Relaxed surfaces of SbP8 (C2/m)

Miller indices refer to the conventional cell with roughly a = 12.8 Å, b = 6.6 Å, c = 39.7 Å, beta = 112.4°. A slab's termination, or an adsorbate's site, needn't be the most stable one. Unless it was free, the lattice is the bulk crystal's, which may come from another functional.

A (42-7) slab (320 P and 40 Sb atoms), relaxed in r2SCAN+rVV10 with the first 128 atoms held:
360
Lattice="18.3023 0 0 0.5074 37.108 0 0 0 25.827" pbc="T T F"
Sb 5.969 0.932 10.871
P 4.327 20.562 10.945
P 13.477 20.562 10.945
P 8.285 16.626 11.025
P 17.436 16.626 11.025
P 12.52 30.996 11.047
P 3.094 12.692 11.106
P 12.244 12.692 11.105
P 3.283 31.011 11.138
Sb 15.444 0.888 11.183
P 7.054 8.763 11.189
P 16.201 8.764 11.185
P 7.267 27.089 11.195
P 16.433 27.076 11.178
P 1.859 4.85 11.263
P 11.018 4.849 11.271
P 2.072 23.152 11.278
P 11.22 23.154 11.281
P 0.833 15.281 11.444
P 9.984 15.281 11.444
P 6.027 19.218 11.363
P 15.177 19.218 11.363
P 4.792 11.346 11.525
P 13.941 11.346 11.527
P 8.75 7.413 11.607
P 17.893 7.416 11.615
P 3.534 3.484 11.712
P 12.729 3.501 11.669
P 15.431 25.197 11.948
P 2.293 29.111 11.894
P 11.488 29.129 11.851
P 1.081 21.266 12.036
P 10.231 21.267 12.038
P 6.273 25.2 11.956
P 5.038 17.332 12.118
P 14.189 17.331 12.118
P 8.996 13.395 12.2
P 18.148 13.395 12.199
P 3.803 9.458 12.281
P 12.951 9.461 12.285
P 4.004 27.764 12.292
P 13.163 27.763 12.299
P 11.739 1.602 12.424
P 7.756 5.524 12.367
P 16.892 5.537 12.385
P 7.968 23.849 12.373
P 17.124 23.849 12.377
Sb 17.881 31.725 12.379
P 2.502 1.617 12.515
P 6.737 15.987 12.537
P 15.888 15.987 12.537
P 2.779 19.921 12.457
P 11.929 19.921 12.456
P 1.545 12.051 12.618
P 10.696 12.051 12.617
P 5.505 8.118 12.7
P 14.653 8.118 12.697
Sb 9.053 31.681 12.692
P 4.311 0.376 12.773
P 13.524 0.367 12.832
P 0.304 4.201 12.772
P 9.472 4.199 12.788
Sb 8.819 34.716 12.8
Sb 4.361 34.7 12.913
Sb 13.513 34.7 12.913
P 17.046 28.093 13.039
P 12.994 31.924 12.995
Sb 18.206 34.684 13.027
Sb 17.464 0.611 13.135
P 2.71 24.174 13.127
P 11.865 24.174 13.13
P 7.912 28.091 13.055
P 3.904 31.916 13.054
P 6.67 20.241 13.209
P 15.822 20.241 13.21
P 1.478 16.305 13.29
P 10.629 16.305 13.29
P 5.713 30.675 13.311
Sb 8.637 0.567 13.448
P 9.394 8.443 13.449
P 5.437 12.371 13.37
P 14.589 12.371 13.371
P 9.625 26.755 13.442
P 14.778 30.69 13.403
P 4.211 4.528 13.535
P 13.355 4.529 13.528
P 0.247 8.442 13.454
P 4.413 22.833 13.546
P 13.567 22.831 13.542
P 0.46 26.768 13.46
P 8.37 18.897 13.628
P 17.522 18.897 13.627
P 3.177 14.96 13.709
P 12.328 14.96 13.709
P 7.134 11.025 13.791
P 16.287 11.025 13.789
P 5.922 3.18 13.933
P 1.943 7.092 13.871
P 11.086 7.094 13.879
P 15.029 3.163 13.976
P 4.681 28.808 14.115
P 8.624 24.876 14.212
P 17.768 24.878 14.22
P 13.789 28.79 14.158
P 3.424 20.946 14.302
P 12.577 20.945 14.3
P 7.382 17.01 14.383
P 16.534 17.011 14.383
P 6.144 9.14 14.549
P 15.298 9.137 14.546
P 2.189 13.074 14.464
P 11.341 13.074 14.464
P 0.949 5.203 14.632
P 10.085 5.216 14.649
P 1.161 23.528 14.638
P 10.317 23.528 14.642
P 6.356 27.442 14.564
P 15.5 27.443 14.556
Sb 11.074 31.404 14.644
P 4.932 1.28 14.689
P 5.122 19.6 14.721
P 14.274 19.6 14.722
P 13.997 1.296 14.78
P 9.081 15.665 14.802
P 18.232 15.665 14.802
P 3.889 11.73 14.882
P 13.04 11.73 14.882
Sb 2.246 31.36 14.956
P 7.369 4.319 7.341
P 16.606 4.404 7.3
P 13.355 6.683 7.309
P 6.219 22.779 7.261
P 15.374 22.784 7.258
P 2.172 26.989 7.306
P 11.349 27.069 7.273
P 4.989 14.903 7.435
P 14.141 14.914 7.43
P 1.026 18.853 7.352
P 10.178 18.857 7.352
P 18.405 27.844 7.392
P 9.256 27.867 7.389
P 7.111 2.235 7.467
P 16.225 2.221 7.549
P 3.863 6.96 7.522
P 8.958 10.948 7.515
P 18.096 10.969 7.514
P 6.916 20.999 8.038
P 16.067 21.004 8.036
P 2.73 25.009 8.028
P 11.897 25.078 8.009
P 18.047 1.161 8.064
P 14.459 4.965 8.13
P 1.714 17.067 8.114
P 10.864 17.07 8.116
P 17.631 32.472 8.13
P 5.683 13.117 8.193
P 14.83 13.127 8.192
P 4.657 5.178 8.26
P 0.481 9.183 8.278
P 9.652 9.16 8.268
P 8.279 32.439 8.306
P 7.011 24.502 8.466
P 16.16 24.51 8.464
P 3.154 28.524 8.53
P 12.321 28.603 8.525
Sb 4.243 34.932 8.542
Sb 8.733 35.021 8.45
Sb 18.215 35.074 8.517
P 5.797 16.622 8.643
P 14.945 16.63 8.643
P 1.832 20.57 8.564
P 10.985 20.573 8.564
P 13.697 8.375 8.658
P 0.605 12.686 8.723
P 9.775 12.661 8.722
P 1.101 31.324 8.655
P 10.119 31.326 8.725
P 8.193 1.044 8.806
P 4.551 8.699 8.771
Sb 13.518 32.402 8.841
Sb 3.945 0.913 8.859
Sb 14.089 2.313 8.91
P 4.966 27.382 8.948
P 8.573 5.169 8.975
P 14.121 27.443 8.957
Sb 4.563 31.773 8.989
P 17.765 5.135 9.063
P 3.668 19.505 9.135
P 12.82 19.505 9.134
P 8.86 23.464 9.052
P 18.005 23.471 9.058
P 9.231 29.163 9.104
P 18.414 29.174 9.074
P 7.634 15.562 9.216
P 16.78 15.566 9.217
P 2.437 11.62 9.301
P 11.61 11.602 9.302
P 1.214 3.79 9.397
P 10.291 3.803 9.428
P 15.61 7.609 9.388
P 6.376 7.67 9.399
P 3.93 25.59 9.73
P 13.082 25.636 9.717
Sb 13.479 35.002 9.653
P 7.909 21.635 9.845
P 17.058 21.637 9.847
P 2.715 17.681 9.929
P 11.864 17.683 9.931
P 6.688 13.731 10.005
P 15.826 13.741 10.009
P 0.213 1.898 10.073
P 1.483 9.793 10.092
P 10.679 9.752 10.071
P 5.538 24.116 10.145
P 14.672 24.134 10.132
P 1.658 28.02 10.108
P 10.834 28.042 10.084
Sb 16.14 32.041 10.131
P 14.681 5.721 10.155
P 5.405 5.836 10.189
P 0.363 20.179 10.24
P 9.516 20.179 10.241
P 4.33 16.231 10.323
P 13.48 16.233 10.322
P 11.081 0.777 10.44
P 9.279 2.069 10.406
P 8.303 12.284 10.405
P 17.442 12.294 10.403
Sb 6.911 32.099 10.427
Sb 6.451 35.031 10.436
P 2.008 0.695 10.55
P 7.119 4.494 10.523
P 3.1 8.347 10.479
P 12.26 8.292 10.494
P 16.359 4.414 10.614
P 1.468 32.178 10.648
Sb 2.115 34.925 10.569
Sb 10.705 35.264 10.643
P 10.681 32.177 10.673
Sb 16.325 34.993 10.749
P 5.556 28.423 10.803
P 14.733 28.446 10.824
P 0.363 24.517 10.882
P 9.512 24.517 10.875
P 7.852 7.775 14.945
P 11.784 3.846 15.003
P 2.66 3.869 15.024
P 17.006 7.775 14.952
Sb 10.7 34.407 15.078
P 6.747 0.113 15.179
P 15.837 0.114 15.154
P 10.158 27.878 15.213
Sb 16.32 34.135 15.184
P 5.115 23.945 15.347
P 14.257 24 15.333
P 1.096 27.797 15.304
P 6.207 31.597 15.277
Sb 6.608 34.475 15.258
Sb 1.305 0.193 15.4
P 9.075 19.998 15.424
P 18.215 20.007 15.422
P 17.238 30.222 15.421
P 15.436 31.515 15.387
Sb 2.272 34.368 15.391
P 3.885 16.061 15.504
P 13.038 16.058 15.505
P 7.853 12.113 15.586
P 17.001 12.113 15.586
P 2.81 26.456 15.638
Sb 10.377 0.25 15.696
P 15.684 4.249 15.743
P 6.557 4.271 15.719
P 2.677 8.176 15.682
P 11.845 8.158 15.695
P 6.732 22.499 15.735
P 11.837 26.57 15.672
P 1.527 18.561 15.822
P 10.692 18.55 15.818
P 15.838 22.539 15.755
P 8.003 30.394 15.754
P 5.5 14.611 15.898
P 14.654 14.609 15.896
P 0.306 10.657 15.982
P 9.46 10.655 15.98
P 4.285 6.701 16.097
P 13.436 6.655 16.11
Sb 13.546 34.398 16.174
P 1.839 24.621 16.428
P 10.908 24.682 16.439
P 7.001 28.502 16.43
P 16.227 28.488 16.399
P 5.779 20.671 16.525
P 14.907 20.69 16.525
P 0.582 16.73 16.611
P 9.738 16.726 16.61
P 17.286 3.128 16.723
P 4.547 12.787 16.692
P 13.698 12.787 16.693
Sb 3.653 0.518 16.838
P 8.104 3.117 16.753
P 8.513 8.82 16.769
P 17.658 8.827 16.775
P 8.753 27.157 16.764
P 12.396 4.848 16.87
P 3.249 4.91 16.879
P 17.945 27.123 16.852
Sb 12.428 29.979 16.917
P 18.324 31.248 17.021
Sb 4.27 31.378 16.968
Sb 13.507 36.998 16.986
P 16.399 0.966 17.102
P 7.61 19.606 17.104
P 16.743 19.631 17.105
P 3.665 23.593 17.056
P 7.114 0.968 17.172
P 2.419 15.67 17.184
P 11.573 15.661 17.184
P 12.821 23.917 17.169
P 14.197 3.688 17.302
P 5.062 3.768 17.297
P 6.383 11.722 17.263
P 15.533 11.719 17.263
Sb 8.811 34.325 17.31
Sb 4.479 34.467 17.285
P 1.204 7.789 17.361
P 10.358 7.781 17.363
Sb 18.292 34.378 17.377
P 7.735 23.109 17.549
P 18.746 36.961 17.521
P 2.533 19.174 17.634
P 11.688 19.164 17.635
P 16.865 23.132 17.559
P 3.558 27.114 17.567
P 6.501 15.225 17.712
P 15.654 15.222 17.711
P 12.059 27.327 17.697
P 9.394 36.928 17.697
P 14.62 7.213 17.818
P 5.485 7.282 17.799
P 1.3 11.293 17.789
P 10.451 11.287 17.791
P 8.471 31.131 17.763
P 8.422 21.323 18.313
P 17.56 21.344 18.312
P 4.353 25.332 18.305
P 10.293 30.07 18.278
P 8.113 4.447 18.435
P 17.261 4.424 18.438
P 3.226 17.388 18.392
P 12.376 17.377 18.397
P 1.104 30.056 18.36
P 6.044 5.303 18.521
P 7.189 13.438 18.475
P 16.34 13.435 18.475
P 13.163 25.609 18.518
P 9.912 27.888 18.527
P 0.846 27.972 18.486
P 15.169 5.222 18.554
P 1.996 9.513 18.566
P 11.143 9.507 18.569

A (11-1) slab (256 P and 32 Sb atoms), relaxed in r2SCAN+rVV10 with the first 102 atoms held:
288
Lattice="14.362 0 0 -2.0536 36.7555 0 0 0 25.9335" pbc="T T F"
P 1.198 31.15 10.792
P 8.379 31.15 10.792
Sb -1.262 33.785 11.193
Sb 5.919 33.785 11.193
P 3.385 9.596 11.296
P 10.566 9.596 11.296
Sb 0.908 3.066 11.425
Sb 8.089 3.066 11.425
P 0.004 10.44 11.43
P 7.185 10.44 11.43
P 2.912 21.248 11.387
P 10.093 21.248 11.387
P -0.079 14.744 11.507
P 7.102 14.744 11.507
P -0.48 22.095 11.512
P 6.701 22.095 11.512
P 2.513 32.866 11.515
P 9.694 32.866 11.515
P 4.218 3.943 11.56
P 11.399 3.943 11.56
P 3.71 15.591 11.634
P 10.891 15.591 11.634
P -0.566 26.399 11.595
P 6.615 26.399 11.595
Sb 0.672 0.038 11.657
Sb 7.853 0.038 11.657
P 3.226 27.247 11.72
P 10.407 27.247 11.72
P 5.479 5.699 12.258
P 12.66 5.699 12.258
P 4.968 17.333 12.329
P 12.149 17.333 12.329
P 2.07 6.544 12.361
P 9.251 6.544 12.361
P 4.492 28.991 12.419
P 11.673 28.991 12.419
P 1.977 10.838 12.453
P 9.158 10.838 12.453
P 1.577 18.182 12.455
P 8.758 18.182 12.455
P 1.493 22.488 12.535
P 8.674 22.488 12.535
P 1.084 29.811 12.542
P 8.265 29.811 12.542
P 0.935 34.03 12.532
P 8.116 34.03 12.532
P 5.761 11.679 12.574
P 12.942 11.679 12.574
P 5.285 23.335 12.663
P 12.466 23.335 12.663
Sb 3.59 0 12.967
Sb 10.771 0 12.967
P -0.157 13.42 13.271
P 7.024 13.42 13.271
P 4.193 2.725 13.402
P 11.374 2.725 13.402
P 4.043 6.945 13.392
P 11.224 6.945 13.392
P 3.635 14.268 13.398
P 10.816 14.268 13.398
P -0.634 25.076 13.36
P 6.547 25.076 13.36
P 0.635 7.764 13.515
P 7.816 7.764 13.515
P 3.55 18.574 13.478
P 10.731 18.574 13.478
P 3.15 25.917 13.48
P 10.331 25.917 13.48
P 0.159 19.422 13.605
P 7.34 19.422 13.605
P 3.058 30.212 13.572
P 10.238 30.212 13.572
P -0.352 31.057 13.676
P 6.829 31.057 13.676
P 1.901 9.509 14.214
P 9.082 9.509 14.214
P 5.693 10.357 14.339
P 12.874 10.357 14.339
P 1.418 21.165 14.3
P 8.599 21.165 14.3
Sb 4.456 36.718 14.277
Sb 11.637 36.718 14.277
P 2.614 3.89 14.419
P 9.795 3.89 14.419
P 5.608 14.661 14.422
P 12.789 14.661 14.422
P 5.207 22.011 14.426
P 12.387 22.011 14.426
P 0.91 32.812 14.373
P 8.091 32.812 14.373
P 2.215 15.507 14.547
P 9.396 15.507 14.547
P 5.124 26.316 14.504
P 12.304 26.316 14.504
Sb 4.219 33.69 14.508
Sb 11.4 33.69 14.508
P 1.742 27.16 14.638
P 8.923 27.16 14.638
Sb 6.389 2.971 14.741
Sb 13.57 2.971 14.741
P 3.929 5.605 15.142
P 11.11 5.605 15.142
P 1.918 12.541 7.035
P 9.103 12.546 7.038
P 1.46 24.174 7.123
P 8.629 24.172 7.119
P 0.017 3.324 7.307
P -0.407 15.251 7.273
P 6.775 15.254 7.273
P -0.931 26.823 7.339
P 6.253 26.839 7.339
Sb 6.436 0.576 7.404
P 7.206 3.06 7.397
P 5.872 7.532 7.43
P 13.122 7.608 7.502
P 3.626 7.465 7.561
P 10.874 7.503 7.58
P 5.519 19.339 7.619
P 12.701 19.343 7.62
P 5.464 30.575 7.586
P -1.706 30.682 7.62
P 3.269 19.219 7.656
P 10.45 19.221 7.656
P 4.654 9.403 7.834
P 11.867 9.46 7.863
P 3.449 31.398 7.936
Sb 9.214 0.153 7.972
P 4.248 21.177 7.974
P 11.427 21.179 7.975
P 10.643 31.498 8.001
P 1.033 14.05 8.204
P 8.212 14.052 8.205
P 0.528 25.664 8.274
P 7.695 25.661 8.271
P 1.76 10.81 8.373
P 8.951 10.819 8.382
P 5.607 4.108 8.462
P 12.854 4.239 8.479
P 1.291 22.456 8.477
P 8.466 22.455 8.476
P 4.058 33.454 8.478
P 11.265 33.521 8.603
P 5.343 16.005 8.696
P 12.526 16.005 8.696
Sb 0.031 33.927 8.706
Sb 7.179 34.047 8.716
Sb 1.975 3.221 8.815
P 4.885 27.566 8.842
P 12.07 27.573 8.832
Sb 9.306 2.956 8.91
P 6.688 6.093 9.01
Sb 2.201 0.22 9.102
P 13.891 6.206 9.112
P -0.872 17.997 9.269
P 6.308 17.995 9.269
P -1.202 29.491 9.383
P 5.986 29.462 9.395
P 3.779 10.761 9.481
P 10.96 10.787 9.503
P 3.455 6.529 9.575
P 10.666 6.56 9.586
P 0.15 11.681 9.642
P 7.331 11.682 9.643
P 3.016 18.238 9.638
P 10.198 18.238 9.638
P 3.292 22.465 9.611
P 10.468 22.467 9.611
P 2.761 30.07 9.598
P 9.943 30.084 9.595
P -0.328 23.337 9.729
P 6.852 23.338 9.73
P 2.461 34.142 9.696
P 9.615 34.218 9.78
Sb 5.029 0.183 10.015
Sb 12.226 0.075 10.32
P 5.734 2.945 10.344
P 12.948 3.003 10.335
P 1.289 13.476 10.312
P 8.469 13.477 10.312
P 5.185 14.519 10.354
P 12.366 14.519 10.353
P 0.813 25.135 10.396
P 7.994 25.138 10.393
P 5.413 7.05 10.509
P 4.695 26.084 10.498
P 11.878 26.096 10.489
P 12.576 7.135 10.583
P 2.072 7.889 10.61
P 9.25 7.892 10.607
P 4.887 18.811 10.697
P 12.069 18.811 10.697
P 1.606 19.552 10.707
P 8.788 19.551 10.707
P 4.589 30.421 10.772
P 11.766 30.427 10.78
P 0.542 6.329 15.154
P 7.719 6.334 15.161
P 3.521 17.204 15.226
P 10.702 17.204 15.227
P 0.239 17.945 15.237
P 7.421 17.945 15.236
P 3.059 28.864 15.327
P 10.236 28.866 15.323
P 0.43 10.66 15.445
P 7.614 10.671 15.436
P -0.267 29.62 15.35
P 6.896 29.705 15.425
P 4.314 11.618 15.541
P 11.495 11.621 15.538
P -0.058 22.236 15.58
P 7.123 22.236 15.58
P 3.84 23.278 15.621
P 11.019 23.279 15.622
P -0.64 33.753 15.598
P 6.574 33.81 15.59
Sb 0.082 36.68 15.614
Sb 7.279 36.573 15.919
P 2.693 2.537 16.154
P 9.848 2.614 16.237
P 5.457 13.418 16.203
P 12.636 13.419 16.205
P 2.365 6.672 16.338
P 9.548 6.686 16.335
P 1.84 14.289 16.323
P 9.016 14.29 16.322
P 2.11 18.518 16.295
P 9.293 18.518 16.295
P 4.977 25.073 16.29
P 12.159 25.075 16.291
P 1.642 30.195 16.348
P 1.349 25.968 16.431
P 8.854 30.227 16.358
P 6.322 7.293 16.539
P 8.529 25.994 16.452
P 13.511 7.265 16.551
P 6 18.76 16.664
P 13.18 18.759 16.665
P -1.583 30.549 16.821
Sb 10.107 36.536 16.831
P 5.621 30.663 16.923
Sb 3.003 33.799 17.024
P 0.238 9.183 17.102
P 7.424 9.19 17.091
Sb 10.333 33.534 17.118
Sb 5.13 2.708 17.217
Sb 12.278 2.829 17.228
P -0.218 20.75 17.238
P 6.965 20.751 17.238
P 1.044 3.235 17.33
P 8.25 3.302 17.455
P 3.843 14.3 17.457
P 11.018 14.3 17.456
P -0.546 32.517 17.455
P 6.702 32.648 17.472
P 3.358 25.937 17.551
P 10.549 25.946 17.56
P 4.614 11.095 17.662
P 11.78 11.091 17.659
P 4.096 22.703 17.728
P 11.276 22.705 17.729
P 1.666 5.257 17.932
P 8.859 5.358 17.998
P 0.882 15.576 17.959
P 8.06 15.579 17.959
Sb 3.095 36.603 17.962
P 0.442 27.296 18.07
P 7.654 27.353 18.099
P 14.014 6.073 18.314
P 6.844 6.181 18.348
P -0.392 17.413 18.314
P 6.789 17.417 18.315
P 1.858 17.535 18.278
P 9.039 17.536 18.278
P -0.813 29.148 18.432
P 1.435 29.252 18.353
P 8.682 29.29 18.373
P 6.436 29.223 18.503
P 5.103 33.695 18.536
Sb 5.872 36.179 18.53
P 6.055 9.917 18.594
P 13.24 9.933 18.594
P 12.291 33.432 18.627
P 5.533 21.501 18.661
P 12.715 21.504 18.661
P 3.68 12.584 18.814
P 10.848 12.582 18.81
P 3.205 24.21 18.896
P 10.39 24.215 18.899

A (111) slab (256 P and 32 Sb atoms), relaxed in r2SCAN+rVV10 with the first 106 atoms held:
288
Lattice="14.362 0 0 -3.2601 38.877 0 0 0 25.4808" pbc="T T F"
P -1.208 24.442 10.807
P 5.973 24.442 10.807
P 4.64 21.197 10.908
P 11.821 21.197 10.908
P -0.264 6.601 10.987
P 6.917 6.601 10.987
P 5.725 3.447 11.146
P 12.906 3.447 11.146
P 3.917 28.456 11.078
P 11.098 28.456 11.078
P 2.583 25.213 11.182
P 9.764 25.213 11.182
P 4.889 10.603 11.272
P 12.07 10.603 11.272
P 3.553 7.37 11.39
P 10.734 7.37 11.39
P 1.851 32.453 11.357
P 9.032 32.453 11.357
Sb 0.672 0.428 11.502
Sb 7.853 0.428 11.502
P 2.83 14.618 11.544
P 10.011 14.618 11.544
P 0.535 29.222 11.458
P 7.716 29.222 11.458
P -0.272 36.407 11.509
P 6.909 36.407 11.509
P 1.5 11.375 11.645
P 8.681 11.375 11.645
P -1.558 33.228 11.709
P 5.623 33.228 11.709
P 0.775 18.633 11.819
P 7.956 18.633 11.819
P -0.559 15.388 11.92
P 6.622 15.388 11.92
P -1.282 22.65 12.094
P 5.899 22.65 12.094
Sb 0.908 3.387 12.189
Sb 8.089 3.387 12.189
P 4.564 19.405 12.194
P 11.745 19.405 12.194
P 3.843 26.668 12.368
P 11.024 26.668 12.368
P 5.532 7.448 12.482
P 12.713 7.448 12.482
P 2.507 23.42 12.467
P 9.688 23.42 12.467
P 4.218 4.183 12.581
P 11.399 4.183 12.581
P 1.811 30.663 12.649
P 8.992 30.663 12.649
Sb 3.59 0 12.74
Sb 10.771 0 12.74
P 3.473 11.448 12.74
P 10.654 11.448 12.74
P 0.447 27.429 12.741
P 7.628 27.429 12.741
P 2.11 8.214 12.832
P 9.291 8.214 12.832
P -0.297 34.694 12.9
P 6.884 34.694 12.9
P 1.414 15.457 13.014
P 8.595 15.457 13.014
P -1.611 31.429 12.999
P 5.57 31.429 12.999
P 0.078 12.21 13.113
P 7.259 12.21 13.113
P -0.644 19.472 13.287
P 6.537 19.472 13.287
Sb 3.013 35.49 13.292
Sb 10.194 35.49 13.292
P 5.203 16.227 13.387
P 12.383 16.227 13.387
P 4.48 23.489 13.561
P 11.661 23.489 13.561
P 3.146 20.244 13.662
P 10.327 20.244 13.662
P 5.479 5.649 13.772
P 12.66 5.649 13.772
P 2.421 27.502 13.836
P 9.602 27.502 13.836
P 1.091 24.259 13.937
P 8.272 24.259 13.937
P 4.193 2.47 13.972
P 11.374 2.47 13.972
P 3.385 9.655 14.023
P 10.566 9.655 14.023
Sb 3.249 38.449 13.979
Sb 10.43 38.449 13.979
P 2.07 6.424 14.124
P 9.251 6.424 14.124
P 0.368 31.507 14.091
P 7.549 31.507 14.091
P -0.968 28.274 14.209
P 6.213 28.274 14.209
P 1.338 13.664 14.299
P 8.519 13.664 14.299
P -1.804 35.43 14.335
P 5.377 35.43 14.335
P 0.004 10.421 14.403
P 7.185 10.421 14.403
P 4.185 32.276 14.494
P 11.366 32.276 14.494
P -0.719 17.68 14.573
P 6.462 17.68 14.573
P 5.129 14.435 14.674
P 12.31 14.435 14.674
P 9.949 17.095 6.714
P 3.283 16.727 6.9
P 5.222 10.293 7.135
P 3.257 29.672 7.056
P 4.72 31.375 7.193
P 10.663 13.676 7.324
P 1.408 17.383 7.443
P 8.482 21.112 7.37
P 1.278 21.297 7.437
P 11.222 30.1 7.367
P 9.714 36.085 7.378
Sb 6.377 2.211 7.529
P 3.791 13.536 7.487
P 9.013 33.909 7.538
P 2.094 33.821 7.646
P 2.862 35.928 7.551
P -0.701 25.36 7.68
P 6.515 25.501 7.734
Sb -0.945 37.285 7.685
P 8.273 17.988 7.803
P 5.315 29.277 7.776
Sb 6.09 37.58 7.848
Sb 9.148 1.621 7.902
P 6.545 21.651 7.87
P -1.623 28.833 7.87
P 8.032 6.673 7.953
P 5.646 12.252 8.073
P 10.439 15.593 8.093
P -0.736 22.008 8.057
P -0.156 4.69 8.214
P 13.11 10.836 8.175
P 1.127 6.556 8.287
P 4.921 8.629 8.422
P 11.66 25.988 8.361
P 4.496 26.193 8.377
P 10.975 33.331 8.425
P 7.327 4.634 8.524
P 4.253 15.533 8.517
P 12.536 8.762 8.563
P 9.46 30.324 8.701
P 3.97 32.925 8.653
P 1.434 37.095 8.712
P 1.964 30.19 8.788
P 8.499 37.275 8.794
P 10.228 12.273 8.904
P 9.304 19.705 8.901
P 2.135 20.137 8.919
Sb 2.195 0.987 8.966
P 2.866 12.217 9.019
P 7.373 34.274 9.003
P 0.083 23.919 9.118
P 7.333 24.213 9.141
P 0.384 34.24 9.059
P 0.975 16.171 9.189
P 7.891 16.323 9.204
P 7.096 8.023 9.298
Sb -2.868 35.795 9.366
P 6.081 20.282 9.487
P -1.072 20.383 9.484
Sb 1.979 4.396 9.589
P 0.216 8.124 9.559
P 5.422 27.897 9.596
P 11.217 24.337 9.742
P 4.067 24.473 9.703
P -1.776 27.597 9.686
Sb 9.434 3.875 9.757
P 5.651 5.174 9.813
P 12.755 5.219 9.792
P 12.303 12.134 9.757
Sb 5.088 0.907 9.851
P 9.192 28.485 9.932
P 1.942 28.333 9.983
P 10.611 31.775 9.985
Sb 4.626 36.456 9.994
P 10.949 9.129 10.057
P 3.628 9.192 10.096
P 4.773 12.45 10.09
P 2.949 16.298 10.143
P 9.929 16.344 10.117
P 3.309 31.419 10.067
P -0.061 32.403 10.219
P 7.108 32.419 10.204
Sb 12.295 0.998 10.292
P 8.793 13.162 10.344
P 8.515 35.682 10.276
P 1.473 13.221 10.4
P 1.44 35.687 10.389
P 8.014 20.415 10.53
P -0.44 17.163 10.579
P 0.811 20.481 10.608
P 6.603 17.243 10.71
P 4.499 21.634 14.771
P 10.291 18.396 14.873
P 11.542 21.714 14.901
P 3.088 18.462 14.951
P 9.662 3.19 15.092
P 2.309 25.715 15.137
P 9.628 25.656 15.081
P 2.587 3.195 15.205
Sb -1.193 37.879 15.189
P 3.993 6.458 15.277
P 11.163 6.474 15.262
P 8.153 22.579 15.338
P 7.793 7.458 15.414
P 1.172 22.533 15.364
P 6.329 26.427 15.391
P 0.153 29.748 15.424
P 7.474 29.685 15.385
Sb 6.475 2.421 15.487
P 0.49 7.102 15.496
P 1.91 10.392 15.549
P 9.16 10.544 15.498
Sb 6.014 37.97 15.63
P -0.115 14.54 15.739
P -1.201 26.743 15.724
P -1.653 33.658 15.688
P 5.451 33.703 15.668
Sb 1.668 35.002 15.724
P 12.878 11.28 15.795
P 7.035 14.404 15.778
P 5.679 10.98 15.885
P 10.885 30.753 15.922
Sb 9.123 34.481 15.892
P 12.174 18.494 15.997
P 5.021 18.595 15.993
Sb 13.97 3.082 16.115
P 4.006 30.854 16.183
P 3.768 14.664 16.34
P 3.211 22.554 16.277
P 10.127 22.706 16.292
P 10.718 4.637 16.422
P 11.019 14.958 16.363
P 3.728 4.603 16.478
P 8.236 26.66 16.462
Sb 8.907 37.89 16.514
P 8.967 18.74 16.562
P 1.798 19.172 16.58
P 0.874 26.604 16.577
P 2.603 1.602 16.687
P 9.137 8.687 16.693
P 9.668 1.782 16.769
P 7.132 5.952 16.827
P 1.642 8.553 16.78
P -1.434 30.115 16.918
P 6.848 23.344 16.964
P 3.775 34.243 16.957
P 0.127 5.546 17.056
P 6.606 12.684 17.103
P -0.558 12.889 17.119
P 6.181 30.248 17.059
P 9.975 32.321 17.194
P -2.008 28.041 17.306
P 11.258 34.187 17.267
P 11.838 16.869 17.424
P 0.662 23.284 17.388
P 5.455 26.625 17.408
P 3.07 32.204 17.528
Sb 5.012 1.297 17.633
P 12.725 10.044 17.611
P 4.557 17.226 17.611
Sb 1.954 37.256 17.578
P 5.787 9.6 17.705
P 4.587 13.376 17.746
P 2.828 20.889 17.678
Sb 12.047 1.592 17.796
P 9.007 5.056 17.835
P 11.803 13.517 17.801
P 8.24 2.95 17.93
P 2.089 4.968 17.943
P 9.824 17.58 18.043
P 9.694 21.494 18.038
P 7.31 25.341 17.994
Sb 4.725 36.666 17.952
P 1.388 2.792 18.103
P -0.12 8.777 18.114
P 2.62 17.765 18.11
P 0.439 25.201 18.157
P 6.382 7.502 18.288
P 5.88 28.584 18.346
P 7.845 9.205 18.425
P 7.818 22.15 18.581
P 1.152 21.782 18.767
